Relaxed point defects in Sr3SnO (Pm-3m)

Each is one defect in a periodic cell, named by the atoms that it adds and removes. Nearby atoms may have rearranged, and its site needn't be the most stable one. Unless it was free, the lattice is the bulk crystal's, which may come from another functional.

One Sn vacancy (O10Sn9Sr30, charge +3, atomic moments summing to 0.2 μB), loosely relaxed in r2SCAN+rVV10:
49
Lattice="-5.1216 0 -10.2433 5.1216 -10.2433 0 -10.2433 0 5.1216" pbc="T T T"
O -2.56 -7.688 -7.703
Sr -5.124 -7.613 -7.688
O -7.678 -2.546 -7.701
Sr -2.694 -10.238 -7.596
Sr -0.008 -7.592 -7.586
Sr -2.558 -5.115 -7.642
Sr -5.132 -2.631 -7.606
Sn -0.018 -10.239 -5.215
Sr -2.594 -7.66 -5.11
Sr -7.588 -7.603 -5.117
Sn -10.239 -5.215 -5.114
Sn -5.132 -5.124 -5.128
Sr -12.7 -2.683 -5.12
Sr -7.706 -2.592 -5.11
Sr -2.567 -2.592 -5.123
Sn -10.325 -0.025 -5.107
Sr 2.459 -10.236 -2.665
O -7.698 -7.709 -2.576
O -2.567 -7.681 -2.568
Sr -0.019 -7.647 -2.597
Sr -2.58 -5.12 -2.584
O -7.675 -2.564 -2.565
Sr -5.129 -2.584 -2.594
O -12.818 -2.546 -2.576
O -2.542 -2.533 -2.561
Sr -7.669 -0.002 -2.574
Sr -5.115 -7.649 -2.537
Sr -7.655 -5.126 -2.544
Sr -10.224 -2.604 -2.533
Sr -12.702 -0.007 -2.468
Sn 0.083 -10.217 -0.025
Sr -7.666 -7.647 -0.015
Sr -2.527 -7.64 -0.022
Sr 2.458 -7.562 -0.016
Sn -10.239 -5.122 -0.008
Sn -5.111 -5.127 -0.005
Sn 0.002 -5.03 -0.017
Sr -7.641 -2.591 -0.022
Sr -2.652 -2.64 -0.019
Sn -10.222 -0.006 0.077
Sr -5.108 -7.612 2.467
Sr -7.68 -5.127 2.501
Sr -2.558 -5.123 2.547
Sr -10.234 -2.653 2.452
Sr -5.117 -2.631 2.543
Sr -7.545 -0.006 2.46
O -7.666 -7.695 2.56
O -2.561 -7.698 2.566
O -7.679 -2.554 2.568

One interstitial O atom (O11Sn10Sr30, charge -1, atomic moments summing to 0.5 μB), relaxed in r2SCAN+rVV10:
51
Lattice="-5.1216 0 -10.2433 5.1216 -10.2433 0 -10.2433 0 5.1216" pbc="T T T"
Sr -5.111 -7.673 -7.687
O -2.559 -7.661 -7.689
Sr -0.014 -7.68 -7.695
Sr -7.68 -5.148 -7.651
Sr -2.562 -5.095 -7.725
O -7.689 -2.582 -7.685
Sr -5.136 -2.568 -7.688
Sr -7.682 0 -7.685
Sn -4.853 -10.237 -5.116
Sn 0.028 -10.242 -5.129
Sr -7.677 -7.82 -5.122
Sr -2.531 -7.668 -5.134
Sn -10.242 -5.123 -5.124
Sn -5.113 -5.12 -5.129
Sr -7.66 -2.556 -5.122
Sr -2.568 -2.523 -5.145
Sr -12.804 -2.426 -5.128
O -12.774 -0.002 -5.124
Sr -12.789 0 -2.695
O -7.682 -7.689 -2.57
Sr -5.1 -7.686 -2.556
O -2.551 -7.671 -2.554
Sr 0.001 -7.67 -2.568
O 2.549 -7.67 -2.574
Sr -7.676 -5.142 -2.588
Sr -2.559 -5.121 -2.559
O -12.805 -2.556 -2.57
O -7.676 -2.574 -2.556
Sr -5.129 -2.577 -2.557
O -2.575 -2.572 -2.575
Sr -0.026 -2.553 -2.567
Sr -7.654 -0.001 -2.567
Sr -2.589 0.001 -2.561
Sr -10.23 -2.563 -2.549
Sr -7.682 -7.715 -0.021
Sr -2.554 -7.719 0.016
Sr 2.539 -7.686 -0.009
Sn -10.234 -5.113 -0.004
Sn -5.131 -5.13 0
Sn -0.006 -5.123 0.002
Sr -2.588 -2.581 0.004
Sr -7.679 -2.532 0.014
Sn -10.242 0 -0.001
Sn -5.152 -0.002 -0.001
Sn -0.266 -0.004 -0.01
Sr -5.139 -7.683 2.545
O -2.562 -7.688 2.563
Sr -7.685 -5.103 2.583
O -7.685 -2.555 2.563
Sr -5.112 -2.571 2.564
Sr -7.69 -0.001 2.691

One interstitial Sn atom (O10Sn11Sr30, charge +2), relaxed in r2SCAN+rVV10:
51
Lattice="-5.1216 0 -10.2433 5.1216 -10.2433 0 -10.2433 0 5.1216" pbc="T T T"
Sn -5.787 -0.74 -9.489
Sr -5.045 -7.53 -7.793
O -2.532 -7.703 -7.698
Sr -2.455 -5.122 -7.71
O -2.571 -2.564 -7.658
O -7.844 -2.674 -7.534
Sr -5.134 -2.817 -7.366
Sr -7.965 -0.052 -7.436
Sr -7.396 -7.466 -5.164
Sr -2.555 -7.633 -5.127
Sn -10.248 -5.17 -5.129
Sn -5.048 -5.136 -5.054
Sr -7.775 -2.645 -5.062
Sr -12.878 -2.523 -5.097
Sr -2.48 -2.541 -5.099
Sn -10.315 -0.01 -5.067
Sn -5.148 -0.033 -5.138
Sr -2.562 -10.24 -2.57
Sr 2.605 -10.234 -2.553
Sr -10.242 -7.73 -2.617
O -7.686 -7.696 -2.587
O -2.534 -7.673 -2.596
Sr 0.014 -7.686 -2.598
Sr -2.528 -5.103 -2.614
Sr -5.126 -2.553 -2.635
Sr -12.843 -0.006 -2.582
Sr -5.109 -7.686 -2.501
Sr -7.71 -5.136 -2.518
O -7.702 -2.565 -2.536
Sr -10.25 -2.548 -2.532
O -2.549 -2.543 -2.544
Sn 0.079 -10.227 -0.063
Sr -2.461 -7.593 -0.07
Sn -5.19 -5.106 -0.078
Sn -5.089 -10.208 0.005
Sr -7.759 -7.696 -0.032
Sr 2.639 -7.715 -0.034
Sn -10.242 -5.12 -0.006
Sn 0.009 -5.071 -0.002
Sr -2.842 -2.77 0.032
Sr -7.685 -2.609 -0.003
Sr -5.103 -7.422 2.234
Sr -2.273 -10.188 2.302
O -2.393 -7.567 2.402
O -7.666 -7.675 2.527
Sr -7.782 -5.117 2.576
Sr -2.557 -5.12 2.556
Sr -10.237 -2.508 2.604
O -7.705 -2.536 2.567
Sr -5.191 -2.709 2.661
Sn -4.451 -9.5 4.357

One interstitial Sn atom (O10Sn11Sr30, charge +4), loosely relaxed in r2SCAN+rVV10:
51
Lattice="-5.1216 0 -10.2433 5.1216 -10.2433 0 -10.2433 0 5.1216" pbc="T T T"
Sr -2.563 -10.241 -7.687
O -2.565 -7.701 -7.679
Sr -5.145 -7.632 -7.719
Sr -5.095 -2.612 -7.656
O -7.675 -2.538 -7.692
O -2.565 -2.618 -7.624
Sr -2.548 -5.164 -7.549
Sn -5.001 -10.226 -5.108
Sr -2.496 -7.657 -5.101
Sr -7.638 -7.186 -5.136
Sn -10.244 -5.126 -5.124
Sn -5.079 -5.127 -5.115
Sn -0.001 -5.129 -5.119
Sr -12.836 -3.069 -5.113
Sr -7.613 -2.662 -5.119
Sr -2.524 -2.678 -5.074
Sn -12.814 -0.01 -5.127
Sn -5.232 -0.013 -5.116
Sr 2.491 -10.237 -2.654
O -2.575 -7.692 -2.575
Sr -0.009 -7.658 -2.553
Sr -2.562 -5.122 -2.563
Sr -5.11 -2.588 -2.573
O -2.542 -2.551 -2.552
O -7.696 -2.549 -2.579
Sr -5.166 -7.655 -2.526
Sr -10.221 -7.63 -2.537
O -7.695 -7.629 -2.503
Sr -7.7 -5.088 -2.467
Sr -10.281 -2.573 -2.539
Sr -7.613 -0.005 -2.471
Sr -7.747 -10.242 -2.057
Sr -2.595 -7.565 -0.054
Sn 0.106 -10.229 -0.014
Sr -7.689 -7.578 0.036
Sr 2.492 -7.581 -0.01
Sn -5.123 -5.114 -0.005
Sn -0.046 -5.118 -0.011
Sr -7.677 -2.669 -0.044
Sr -2.625 -2.589 -0.026
Sn -10.238 0 0
Sn -0.134 -0.011 -0.02
Sr -7.614 0.001 2.051
Sr -2.574 -5.077 2.427
Sr -5.08 -7.675 2.531
O -2.552 -7.625 2.496
Sr -7.666 -5.154 2.454
Sr -10.193 -2.586 2.522
O -7.664 -2.615 2.494
Sr -5.141 -2.619 2.531
O -7.668 -7.692 2.57

One interstitial Sn atom (O10Sn11Sr30, charge -2), loosely relaxed in r2SCAN+rVV10:
51
Lattice="-5.1216 0 -10.2433 5.1216 -10.2433 0 -10.2433 0 5.1216" pbc="T T T"
Sr 0.022 -7.984 -7.94
Sr -5.106 -2.254 -7.926
Sr -5.071 -7.483 -7.667
Sr -7.655 -5.098 -7.653
Sr -2.838 -10.226 -7.553
O -2.612 -7.599 -7.624
Sr -2.455 -5.089 -7.562
O -7.758 -2.597 -7.624
Sn -0.009 -10.225 -5.199
Sn -8.88 -10.232 -5.061
Sr -2.473 -7.665 -5.128
Sr -7.379 -7.515 -5.07
Sn -10.158 -5.191 -5.089
Sn -5.036 -5.043 -5.103
Sr -12.529 -2.713 -5.063
Sr -7.588 -2.556 -5.126
Sr -2.52 -2.568 -5.099
Sn -4.945 -10.225 -4.997
Sr 2.297 -10.22 -2.71
Sr -0.022 -7.637 -2.582
O 2.455 -7.601 -2.581
Sr -2.429 -5.047 -2.596
Sr -5.159 -2.626 -2.57
O -2.642 -2.578 -2.591
Sr -2.522 -10.216 -2.532
O -7.541 -7.611 -2.48
Sr -5.025 -7.556 -2.504
O -2.518 -7.627 -2.529
Sr -7.754 -5.143 -2.487
O -12.636 -2.589 -2.49
Sr -10.159 -2.556 -2.488
O -7.663 -2.562 -2.538
Sr -7.363 -10.215 -2.362
Sn -0.107 -10.206 -0.078
Sn 3.817 -10.202 -0.009
Sr -7.662 -7.622 0.028
Sr 2.346 -7.477 -0.008
Sn -10.209 -5.091 0.03
Sn -5.137 -5.148 0.031
Sn -0.017 -4.989 0.013
Sr -2.8 -2.67 0.001
Sn -5.052 -10.208 0.117
Sr -2.591 -7.646 0.061
Sr -7.705 -2.517 0.059
Sr -2.211 -10.207 2.479
Sr -7.719 -5.102 2.493
O -2.421 -7.597 2.558
Sr -5.11 -2.706 2.596
O -7.569 -2.591 2.556
Sr -5.082 -7.929 2.854
Sr -10.207 -2.204 2.874

One interstitial Sn atom (O10Sn11Sr30, charge +1, atomic moments summing to 0.5 μB), loosely relaxed in r2SCAN+rVV10:
51
Lattice="-5.1216 0 -10.2433 5.1216 -10.2433 0 -10.2433 0 5.1216" pbc="T T T"
Sr -5.062 -7.699 -7.75
O -2.529 -7.675 -7.701
Sr -7.671 -0.086 -7.712
Sr -2.512 -5.113 -7.582
O -7.81 -2.658 -7.571
O -2.55 -2.581 -7.645
Sr -5.139 -2.809 -7.364
Sn -9.888 -9.046 -5.448
Sn -5.147 -0.015 -5.157
Sr -2.592 -7.766 -5.144
Sr -7.345 -7.398 -5.116
Sn -10.24 -5.13 -5.12
Sr -12.748 -2.705 -5.1
Sr -7.804 -2.582 -5.079
Sr -2.514 -2.401 -5.107
Sn -10.271 -0.011 -5.128
Sn -5.032 -5.115 -5.047
Sr -7.828 -10.238 -2.759
Sr 0.019 -7.728 -2.651
Sr -2.574 -5.147 -2.678
Sr -5.122 -2.49 -2.668
Sr -2.557 -10.241 -2.566
O -7.652 -7.652 -2.552
O -2.542 -7.702 -2.598
Sr -0.01 -2.682 -2.641
O -2.586 -2.586 -2.58
Sr -5.116 -7.749 -2.463
Sr -10.228 -7.559 -2.49
Sr -7.663 -5.092 -2.454
Sr -10.256 -2.512 -2.481
O -7.696 -2.536 -2.534
Sr -2.41 0 -2.374
Sr -2.432 -7.656 -0.054
Sn -5.205 -5.124 -0.084
Sn -5.09 -10.224 0.024
Sn 0.031 -10.231 -0.004
Sr -7.725 -7.838 -0.026
Sr 2.508 -7.534 -0.032
Sn -10.239 -5.12 -0.005
Sn 0.003 -5.108 -0.01
Sr -2.891 -2.843 -0.016
Sr -7.644 -2.473 0.012
Sn -0.35 -1.191 0.312
Sr -5.099 -7.43 2.229
O -2.428 -7.582 2.438
Sr -7.724 -5.126 2.45
O -7.688 -7.657 2.512
Sr -2.565 -10.154 2.582
Sr -2.558 -5.12 2.554
O -7.709 -2.564 2.57
Sr -5.176 -2.541 2.617

One interstitial Sn atom (O10Sn11Sr30, charge +3, atomic moments summing to 0.5 μB), relaxed in r2SCAN+rVV10:
51
Lattice="-5.1216 0 -10.2433 5.1216 -10.2433 0 -10.2433 0 5.1216" pbc="T T T"
Sr -2.568 -10.242 -7.685
O -2.554 -7.696 -7.681
Sr -5.138 -7.647 -7.702
Sr -5.095 -2.596 -7.673
O -7.682 -2.545 -7.69
Sr -2.553 -5.17 -7.552
O -2.561 -2.644 -7.601
Sr -7.648 -7.205 -5.157
Sr -2.516 -7.666 -5.107
Sn -10.24 -5.125 -5.124
Sn -5.08 -5.112 -5.109
Sn 0 -5.128 -5.113
Sr -12.824 -3.053 -5.09
Sr -7.627 -2.657 -5.118
Sr -2.524 -2.676 -5.073
Sn -12.822 -0.009 -5.127
Sn -10.065 -0.013 -5.116
Sn -5.218 -0.006 -5.099
Sr 2.514 -10.232 -2.642
Sr -10.215 -7.651 -2.57
Sr -5.164 -7.688 -2.572
O -2.576 -7.69 -2.578
Sr -0.01 -7.67 -2.558
O 2.563 -7.685 -2.561
Sr -2.56 -5.122 -2.566
Sr -10.27 -2.555 -2.562
O -7.68 -2.558 -2.568
Sr -5.107 -2.575 -2.572
O -7.689 -7.632 -2.505
Sr -7.702 -5.09 -2.481
O -2.539 -2.554 -2.549
Sr -7.638 -0.01 -2.482
Sr -12.861 -0.017 -2.079
Sr -2.595 -7.567 -0.054
Sn 0.092 -10.237 -0.033
Sn 4.917 -10.226 -0.009
Sr -7.685 -7.587 0.033
Sr 2.502 -7.587 -0.009
Sn -5.125 -5.116 -0.017
Sn -0.048 -5.132 -0.017
Sr -7.686 -2.657 -0.04
Sr -2.609 -2.578 -0.021
Sn -10.243 0.001 -0.004
Sr -2.495 -10.224 2.071
Sr -2.569 -5.072 2.43
O -2.551 -7.601 2.474
Sr -7.669 -5.153 2.469
O -7.665 -2.613 2.498
Sr -5.088 -7.692 2.557
Sr -10.19 -2.554 2.568
Sr -5.141 -2.594 2.562

One interstitial Sn atom (O10Sn11Sr30, charge -1, atomic moments summing to 0.5 μB), loosely relaxed in r2SCAN+rVV10:
51
Lattice="-5.1216 0 -10.2433 5.1216 -10.2433 0 -10.2433 0 5.1216" pbc="T T T"
Sr -5.089 -2.306 -7.91
O -2.586 -7.627 -7.658
Sr -5.075 -7.527 -7.69
Sr -7.648 -5.095 -7.659
Sr -2.784 -10.236 -7.583
Sr -2.467 -5.098 -7.575
O -7.744 -2.588 -7.633
Sn -0.019 -10.226 -5.208
Sr -2.481 -7.682 -5.135
Sr -7.366 -7.471 -5.071
Sn -10.165 -5.188 -5.083
Sn -5.028 -5.048 -5.113
Sr -7.593 -2.558 -5.126
Sr -2.528 -2.589 -5.106
Sn -8.903 -10.177 -4.959
Sn -4.963 -10.223 -5.027
Sr -12.547 -2.715 -5.049
Sr 2.285 -10.22 -2.764
Sr -10.199 -7.886 -2.742
Sr -0.028 -7.618 -2.575
O 2.458 -7.593 -2.585
Sr -2.45 -5.066 -2.597
Sr -5.151 -2.624 -2.577
O -2.636 -2.582 -2.59
Sr -2.534 -10.213 -2.534
O -7.548 -7.605 -2.481
Sr -5.033 -7.57 -2.485
O -2.53 -7.633 -2.54
Sr -7.728 -5.12 -2.473
O -12.64 -2.596 -2.487
Sr -10.154 -2.565 -2.493
O -7.653 -2.551 -2.53
Sr -7.338 -10.212 -2.306
Sn -1.277 -0.013 -0.111
Sn -0.095 -10.216 -0.043
Sr -7.647 -7.6 0.034
Sr 2.368 -7.475 -0.022
Sn -10.209 -5.093 0.023
Sn -5.151 -5.141 0.045
Sn -0.01 -5 0.014
Sr -2.813 -2.718 0
Sn -5.036 -10.209 0.134
Sr -2.584 -7.632 0.055
Sr -7.694 -2.508 0.064
Sr -2.275 -10.196 2.51
Sr -7.715 -5.089 2.503
O -2.439 -7.602 2.563
Sr -5.109 -2.662 2.616
O -7.597 -2.56 2.587
Sr -5.097 -7.889 2.839
Sr -10.229 -2.306 2.791

One interstitial Sr atom (O10Sn10Sr31, charge +2), loosely relaxed in r2SCAN+rVV10:
51
Lattice="-5.1216 0 -10.2433 5.1216 -10.2433 0 -10.2433 0 5.1216" pbc="T T T"
O -2.564 -7.732 -7.681
Sr -2.572 -5.16 -7.687
O -7.677 -2.636 -7.724
Sr -5.12 -2.612 -7.69
Sr -7.681 -0.066 -7.693
Sr -5.127 -7.718 -7.622
O -2.568 -2.587 -7.644
Sr -7.781 -6.356 -5.162
Sr -7.577 -9.101 -5.084
Sr -2.482 -7.736 -5.135
Sn 0.021 -5.199 -5.119
Sn -4.968 -5.07 -5.123
Sn -10.495 -5.002 -5.117
Sr -2.485 -2.698 -5.079
Sr -12.898 -2.628 -5.116
Sr -7.59 -2.583 -5.121
Sn -9.988 -0.216 -5.134
Sn -5.095 -0.034 -5.118
O -7.685 -7.727 -2.962
Sr -5.118 -7.737 -2.67
Sr -10.24 -7.739 -2.628
O -2.57 -7.74 -2.563
Sr 0.001 -7.731 -2.567
O 2.572 -7.73 -2.561
Sr -10.241 -2.606 -2.634
Sr -5.104 -2.605 -2.592
O -2.56 -2.613 -2.562
Sr -7.663 -0.078 -2.577
Sr -2.565 -0.057 -2.587
Sr -2.543 -5.17 -2.548
O -7.657 -2.646 -2.536
Sr -0.015 -2.615 -2.537
Sr -7.664 -5.114 -2.252
Sr -12.824 -0.149 -2.198
Sr -2.599 -7.747 -0.106
Sr 2.471 -7.731 0.015
Sn -5.134 -5.209 -0.009
Sn -0.019 -5.193 -0.02
Sr -7.679 -2.615 -0.001
Sr -2.632 -2.521 -0.041
Sn -0.153 -0.147 -0.005
Sn -10.239 -0.01 0.003
Sn -5.152 -0.027 -0.013
Sr -7.641 -7.721 0.099
Sr -2.527 -5.074 2.184
Sr -7.701 -0.119 2.254
O -7.709 -2.578 2.538
Sr -7.707 -5.152 2.559
Sr -5.127 -2.628 2.617
Sr -5.118 -7.733 2.651
O -2.555 -7.736 2.975

O in place of one Sn atom (O11Sn9Sr30, charge +2), relaxed in r2SCAN+rVV10:
50
Lattice="-5.1216 0 -10.2433 5.1216 -10.2433 0 -10.2433 0 5.1216" pbc="T T T"
O -2.583 -7.68 -7.711
Sr -2.584 -5.075 -7.704
O -7.702 -2.565 -7.699
O -2.614 -2.545 -7.703
Sr -5.167 -7.654 -7.641
Sr -0.048 -7.56 -7.586
Sr -7.727 -5.166 -7.606
Sr -5.179 -2.666 -7.59
Sr -7.816 0 -7.585
Sr -2.579 -2.528 -5.171
Sn -5.121 0 -5.23
Sr -7.754 -7.875 -5.118
Sr -2.621 -7.645 -5.13
Sn -10.285 -5.229 -5.13
Sn -5.143 -5.123 -5.132
Sn -0.018 -5.112 -5.133
Sr -7.721 -2.591 -5.109
Sr -12.856 -2.384 -5.125
O -13.638 -0.015 -5.121
Sn -10.085 -0.022 -5.107
Sr -12.855 -0.007 -2.769
Sr 2.398 -10.242 -2.673
Sr -0.045 -2.672 -2.694
O -7.735 -7.709 -2.579
Sr -5.14 -7.713 -2.562
O -2.579 -7.682 -2.565
O 2.546 -7.697 -2.555
Sr -0.04 -7.627 -2.616
Sr -7.685 -5.147 -2.6
Sr -2.629 -5.135 -2.59
Sr -10.255 -2.575 -2.552
O -7.693 -2.567 -2.564
Sr -5.158 -2.607 -2.603
O -2.575 -2.539 -2.56
Sr -7.679 0 -2.579
Sn 0.095 -10.223 -0.027
Sr -7.702 -7.708 -0.047
Sr -2.559 -7.714 0.008
Sr 2.398 -7.537 -0.012
Sn -5.157 -5.138 -0.006
Sn -0.055 -5.028 -0.01
Sr -2.718 -2.694 -0.003
Sr -7.668 -2.517 -0.005
Sn -10.236 -0.005 0.093
Sr -5.165 -7.592 2.45
O -2.606 -7.705 2.572
Sr -7.7 -5.094 2.554
O -7.725 -2.554 2.57
Sr -5.157 -2.599 2.595
Sr -7.714 -0.01 2.767

O in place of one Sn atom (O11Sn9Sr30, charge +1, atomic moments summing to 0.3 μB), relaxed in r2SCAN+rVV10:
50
Lattice="-5.1216 0 -10.2433 5.1216 -10.2433 0 -10.2433 0 5.1216" pbc="T T T"
Sr -5.167 -7.658 -7.672
O -2.588 -7.673 -7.707
Sr -2.602 -5.082 -7.719
O -7.714 -2.569 -7.695
O -2.615 -2.549 -7.704
Sr -2.67 -10.239 -7.637
Sr -0.046 -7.59 -7.609
Sr -7.731 -5.165 -7.63
Sr -5.184 -2.632 -7.626
Sr -2.588 -2.5 -5.165
Sn -5.132 -0.005 -5.221
Sr -7.742 -7.878 -5.118
Sr -2.602 -7.667 -5.129
Sn -10.272 -5.209 -5.125
Sn -5.157 -5.13 -5.13
Sn -0.027 -5.114 -5.135
Sr -7.709 -2.55 -5.11
Sr -12.86 -2.388 -5.127
O -13.511 -0.025 -5.134
Sn -10.055 -0.014 -5.103
Sr -12.842 -0.01 -2.759
Sr -0.053 -2.637 -2.66
Sr 2.421 -10.241 -2.61
O -7.735 -7.707 -2.576
Sr -5.139 -7.721 -2.565
O -2.584 -7.679 -2.561
O 2.531 -7.69 -2.558
Sr -0.042 -7.64 -2.614
Sr -7.693 -5.146 -2.591
Sr -2.623 -5.131 -2.58
O -7.701 -2.569 -2.561
Sr -5.164 -2.587 -2.585
O -2.591 -2.545 -2.563
Sr -7.674 0 -2.577
Sr -10.258 -2.568 -2.534
Sn 0.01 -10.232 -0.019
Sr -7.71 -7.721 -0.037
Sr -2.56 -7.732 0.014
Sr 2.423 -7.592 -0.009
Sn -5.164 -5.135 -0.001
Sn -0.059 -5.043 -0.002
Sr -2.699 -2.639 -0.002
Sr -7.675 -2.515 0.002
Sn -10.252 -0.006 0.063
Sr -5.176 -7.635 2.476
O -2.61 -7.704 2.576
Sr -7.718 -5.098 2.551
O -7.732 -2.558 2.57
Sr -5.16 -2.584 2.567
Sr -7.71 -0.011 2.744

O in place of one Sr atom (O11Sn10Sr29, charge -2), loosely relaxed in r2SCAN+rVV10:
50
Lattice="-5.1216 0 -10.2433 5.1216 -10.2433 0 -10.2433 0 5.1216" pbc="T T T"
Sr -2.031 -10.048 -7.746
Sr -5.118 -2.859 -7.672
O -7.641 -2.562 -7.668
O -2.612 -2.559 -7.672
Sr -5.118 -7.684 -7.579
O -2.695 -7.654 -7.628
Sr -7.775 -5.166 -7.567
Sr -2.311 -5.212 -7.646
Sr -2.354 -7.693 -5.154
Sn -10.243 -4.974 -5.2
Sn -5.168 -10.209 -5.098
Sn -5.136 -5.144 -5.086
Sr -12.737 -2.581 -5.091
Sr -7.7 -2.486 -5.119
Sr -2.59 -2.494 -5.134
Sn -0.013 -5 -5.017
Sn -5.148 -0.096 -4.994
Sr -8.272 -7.742 -4.931
O -10.252 -8.958 -3.875
Sr -5.197 -7.728 -2.659
Sr 2.45 -10.228 -2.578
Sr -8.25 -10.054 -2.618
Sr -7.9 -5.159 -2.58
Sr -2.593 -5.136 -2.597
Sr -0.015 -2.586 -2.574
Sr -2.5 -10.205 -2.52
O -2.499 -7.673 -2.547
O -7.597 -7.637 -2.543
Sr -5.178 -2.651 -2.546
O -2.586 -2.561 -2.53
O -7.733 -2.539 -2.54
Sr -10.316 -2.338 -2.535
Sr 0.081 -7.607 -2.347
Sn -0.034 -0.266 -0.238
Sr -7.947 -7.643 -0.116
Sn -5.158 -10.234 -0.012
Sn 0.022 -10.211 0.033
Sr -2.551 -7.639 -0.006
Sn -5.153 -5.112 -0.02
Sn -0.001 -5.121 0.028
Sr -7.687 -2.561 0.02
Sr -2.621 -2.625 0.034
Sr 3.064 -7.73 0.212
Sr -5.206 -7.712 2.272
O -2.694 -7.677 2.543
Sr -2.528 -10.182 2.554
O -7.672 -7.667 2.556
Sr -7.607 -5.094 2.628
O -7.689 -2.511 2.57
Sr -5.054 -2.379 2.585

O in place of one Sr atom (O11Sn10Sr29, charge -4), loosely relaxed in r2SCAN+rVV10:
50
Lattice="-5.1216 0 -10.2433 5.1216 -10.2433 0 -10.2433 0 5.1216" pbc="T T T"
Sr -1.84 -5.448 -7.716
Sr -5.038 -2.835 -7.688
O -7.611 -2.562 -7.707
Sr -2.321 -10.203 -7.644
O -2.735 -7.774 -7.579
Sr -5.121 -7.614 -7.562
Sr -7.778 -5.166 -7.618
Sn -10.244 -4.768 -5.451
Sr -2.328 -7.72 -5.151
Sn -5.088 -10.209 -5.116
Sn -5.119 -5.156 -5.093
Sr -12.75 -2.617 -5.106
Sr -7.688 -2.63 -5.111
Sr -2.566 -2.634 -5.128
Sn -5.102 -0.141 -5.008
Sn 0.021 -5.025 -4.911
Sr -8.405 -7.629 -4.815
O -10.247 -6.747 -3.501
Sr -5.154 -7.663 -2.689
Sr -2.459 -10.239 -2.563
Sr -8.327 -5.394 -2.609
Sr -2.544 -5.168 -2.568
Sr -5.213 -2.78 -2.556
Sr -10.266 -2.306 -2.588
Sr -7.934 -10.192 -2.545
O -7.515 -7.764 -2.489
O -2.462 -7.703 -2.545
O -2.585 -2.619 -2.54
Sr 0.015 -2.58 -2.54
O -12.763 -2.515 -2.544
O -7.751 -2.55 -2.54
Sr -2.628 -0.039 -2.497
Sr 0.129 -7.643 -2.33
Sr -7.907 -7.704 -0.083
Sn 0 -0.222 -0.103
Sr -2.548 -7.707 0.002
Sn -5.136 -5.15 -0.044
Sn 0.034 -5.161 0.036
Sr -7.701 -2.62 -0.004
Sr -2.527 -2.611 0.009
Sn -10.262 -0.013 -0.007
Sn -5.112 0.001 0.005
Sr 3.194 -7.66 0.304
Sr -5.176 -7.723 2.314
O -7.643 -7.716 2.538
O -2.679 -7.696 2.507
O -7.678 -2.512 2.541
Sr -5.087 -2.371 2.461
Sr -7.597 -5.133 2.607
Sr -2.552 -10.191 2.659

O in place of one Sr atom (O11Sn10Sr29, charge -3, atomic moments summing to 0.4 μB), loosely relaxed in r2SCAN+rVV10:
50
Lattice="-5.1216 0 -10.2433 5.1216 -10.2433 0 -10.2433 0 5.1216" pbc="T T T"
Sr -1.938 -5.386 -7.721
Sr -5.047 -2.815 -7.665
O -7.63 -2.583 -7.681
Sr -2.335 -10.209 -7.642
O -2.687 -7.751 -7.602
Sr -5.099 -7.647 -7.57
Sn -10.244 -4.879 -5.363
Sn -5.095 -10.23 -5.116
Sr -2.323 -7.726 -5.147
Sn -5.134 -5.173 -5.089
Sr -12.777 -2.595 -5.09
Sr -7.669 -2.594 -5.096
Sr -2.572 -2.617 -5.113
Sn 0.011 -5.034 -4.951
Sn -5.108 -0.137 -5.004
Sr -8.288 -7.632 -4.89
O -10.242 -6.496 -3.753
Sr -5.163 -7.686 -2.669
Sr -8.245 -5.342 -2.601
Sr -10.264 -2.302 -2.562
Sr -7.588 -0.01 -2.561
Sr -7.935 -10.19 -2.535
O -7.557 -7.742 -2.516
O -2.47 -7.716 -2.538
Sr -2.533 -5.183 -2.544
Sr -5.196 -2.768 -2.537
O -7.742 -2.574 -2.533
O -2.577 -2.631 -2.529
Sr 0.009 -2.571 -2.546
O -12.77 -2.531 -2.54
Sr -2.624 -0.052 -2.515
Sr 0.11 -7.671 -2.329
Sr -7.908 -7.712 -0.081
Sn -0.004 -0.176 -0.087
Sr -2.546 -7.713 0.01
Sn 0.045 -5.163 0.047
Sn -5.133 -5.15 -0.022
Sr -7.697 -2.609 0.006
Sr -2.539 -2.609 0.02
Sn -10.257 -0.012 0
Sn -5.106 -0.019 0.035
Sr 3.114 -7.664 0.253
Sr -5.181 -7.737 2.32
O -7.658 -7.722 2.535
O -2.664 -7.703 2.535
Sr -5.083 -2.42 2.515
Sr -2.618 -5.182 2.59
Sr -7.631 -5.15 2.591
O -7.664 -2.55 2.567
Sr -2.542 -10.212 2.653

Sn in place of one O atom (O9Sn11Sr30, charge -2), relaxed in r2SCAN+rVV10:
50
Lattice="-5.1216 0 -10.2433 5.1216 -10.2433 0 -10.2433 0 5.1216" pbc="T T T"
Sr -5.147 -7.699 -7.726
O -2.722 -7.716 -7.663
Sr -0.264 -7.71 -7.694
Sr -2.607 -5.143 -7.67
O -2.547 -2.725 -7.701
O -7.664 -2.57 -7.69
Sr -5.131 -2.603 -7.682
Sr -7.729 -0.04 -7.686
Sr -7.654 -7.646 -5.392
Sn -10.276 -5.087 -5.165
Sn -5.086 -5.083 -5.157
Sn -10.205 -0.045 -5.179
Sr -2.556 -7.686 -5.121
Sn -0.026 -5.081 -5.07
Sr -12.799 -2.618 -5.145
Sr -2.551 -2.601 -5.109
Sr -7.681 -2.528 -5.138
Sn -5.147 -0.043 -5.093
Sr -2.509 -10.227 -2.581
Sn -7.677 -7.684 -2.563
O -2.391 -7.653 -2.581
Sr -2.501 -5.086 -2.563
Sr -10.238 -2.564 -2.564
O -2.567 -2.556 -2.559
Sr -5.101 -2.521 -2.566
Sr -12.815 -0.275 -2.59
Sr -4.848 -7.658 -2.549
Sr 0.035 -7.672 -2.52
Sr -7.658 -4.851 -2.535
O -7.686 -2.401 -2.546
Sr -2.535 -0.031 -2.51
O 2.588 -7.681 -2.399
Sr -2.527 -7.68 -0.025
Sr 2.536 -7.691 0.024
Sn -5.076 -5.06 0.028
Sn 0.004 -5.117 -0.006
Sr -2.557 -2.561 -0.003
Sr -7.676 -2.51 0.021
Sn -0.038 -0.065 -0.034
Sn -10.205 -0.036 0.041
Sn -5.113 -0.012 0
Sr -7.703 -7.723 0.267
O -2.577 -7.688 2.395
Sr -2.574 -5.095 2.506
Sr -7.691 -0.03 2.539
Sr -5.116 -7.688 2.552
Sr -7.667 -5.095 2.577
Sr -10.24 -2.556 2.555
O -7.677 -2.562 2.56
Sr -5.113 -2.571 2.559
